Relaxed surfaces of AcPaO4 (I41/amd)

Miller indices refer to the conventional cell with roughly a = 5.6 Å, c = 11.3 Å. A slab's termination, or an adsorbate's site, needn't be the most stable one. Unless it was free, the lattice is the bulk crystal's, which may come from another functional.

A (112) slab (8 Ac, 32 O and 8 Pa atoms), relaxed in r2SCAN with the first 24 atoms held:
48
Lattice="6.8009 0 0 0 8.0362 0 0 0 27.3502" pbc="T T F"
O 6.795 3.892 11.142
O 3.395 6.153 11.142
O 6.646 0.126 11.346
O 3.246 1.883 11.346
Pa 4.427 0 12.054
Pa 1.026 2.009 12.054
Ac 4.427 4.018 12.054
Ac 1.026 6.027 12.054
O 2.208 0.126 12.763
O 5.608 1.883 12.763
O 2.059 3.892 12.967
O 5.459 6.153 12.967
O 1.021 2.135 14.384
O 4.421 7.91 14.384
O 4.272 4.144 14.587
O 0.872 5.901 14.587
Ac 2.053 0 15.296
Ac 5.453 2.009 15.296
Pa 2.053 4.018 15.296
Pa 5.453 6.027 15.296
O 6.635 4.144 16.005
O 3.234 5.901 16.005
O 3.085 2.135 16.208
O 6.485 7.91 16.208
O 5.857 2.387 8.013
O 2.457 7.658 8.013
O 2.011 4.103 8.053
O 5.411 5.943 8.053
Ac 3.356 2.021 8.769
Ac 6.757 8.024 8.769
Pa 6.79 4.036 8.886
Pa 3.389 6.009 8.886
O 4.425 4.145 9.57
O 1.025 5.9 9.57
O 1.08 2.057 9.767
O 4.48 7.988 9.767
O 2 3.97 17.583
O 5.4 6.075 17.583
O 2.054 0.127 17.78
O 5.455 1.882 17.78
Pa 6.491 0.018 18.464
Pa 3.09 1.991 18.464
Ac 6.524 4.006 18.581
Ac 3.124 6.039 18.581
O 4.469 0.084 19.298
O 1.068 1.925 19.298
O 4.023 3.64 19.337
O 0.623 6.405 19.337

A (111) slab (12 Ac, 48 O and 12 Pa atoms), relaxed in r2SCAN with the first 28 atoms held:
72
Lattice="8.0362 0 0 -4.0181 11.6864 0 0 0 27.3566" pbc="T T F"
O 4.144 0.641 11.673
O -1.883 6.484 11.673
O -0.126 0.554 11.91
O 1.883 6.397 11.91
Ac 2.009 1.885 12.263
Pa 6.027 1.885 12.263
O -0.126 3.217 12.616
O -2.135 9.06 12.616
O 4.144 3.13 12.854
O 2.135 8.973 12.854
Ac 0 10.305 13.207
Pa 4.018 10.305 13.207
O 0.126 5.793 13.56
O 2.135 11.636 13.56
O 3.892 5.706 13.797
O -2.135 11.549 13.797
Ac -2.009 7.038 14.15
Pa 2.009 7.038 14.15
O 5.901 2.526 14.503
O 3.892 8.369 14.503
O 2.135 2.439 14.74
O 0.126 8.283 14.74
Ac 0 3.771 15.093
Pa 4.018 3.771 15.093
O 2.135 5.102 15.446
O 4.144 10.946 15.446
O 5.901 5.016 15.683
O -0.126 10.859 15.683
O 0.247 2 7.981
O 4.042 1.434 8.106
Ac 5.998 3.116 8.527
Pa 1.863 3.117 8.724
O 3.648 4.169 8.786
O 1.718 10.477 8.924
O 0.125 4.417 9.062
O -1.878 10.178 9.08
Ac 4.01 11.554 9.399
Pa 0.011 11.593 9.504
O 4.393 7.35 9.813
O 2.076 1.254 9.857
O -0.105 7.051 10.037
O 6.013 1.292 10.052
Ac 2.017 8.375 10.337
Pa -1.972 8.425 10.454
O 1.855 3.885 10.791
O -0.081 9.693 10.817
O 6.103 3.844 10.851
O 4.072 9.717 11.019
Ac 4.019 5.186 11.238
Pa -0.031 5.207 11.269
Pa 2.04 0.449 16.087
Ac 6.026 0.47 16.119
O 1.955 7.626 16.337
O 3.942 1.813 16.506
O -1.928 7.65 16.539
O 0.154 1.771 16.565
Pa -0.037 8.918 16.903
Ac 4.01 8.968 17.019
O 4.033 4.364 17.305
O -1.904 10.291 17.32
O -0.067 4.402 17.5
O 1.634 9.993 17.543
Pa 6.017 5.75 17.853
Ac 2.017 5.789 17.958
O 1.884 1.239 18.295
O -0.131 7.165 18.276
O 4.309 6.866 18.432
O 6.397 1.487 18.57
Pa 0.146 2.54 18.633
Ac 4.048 2.54 18.829
O 6.003 4.222 19.251
O 1.763 3.657 19.376
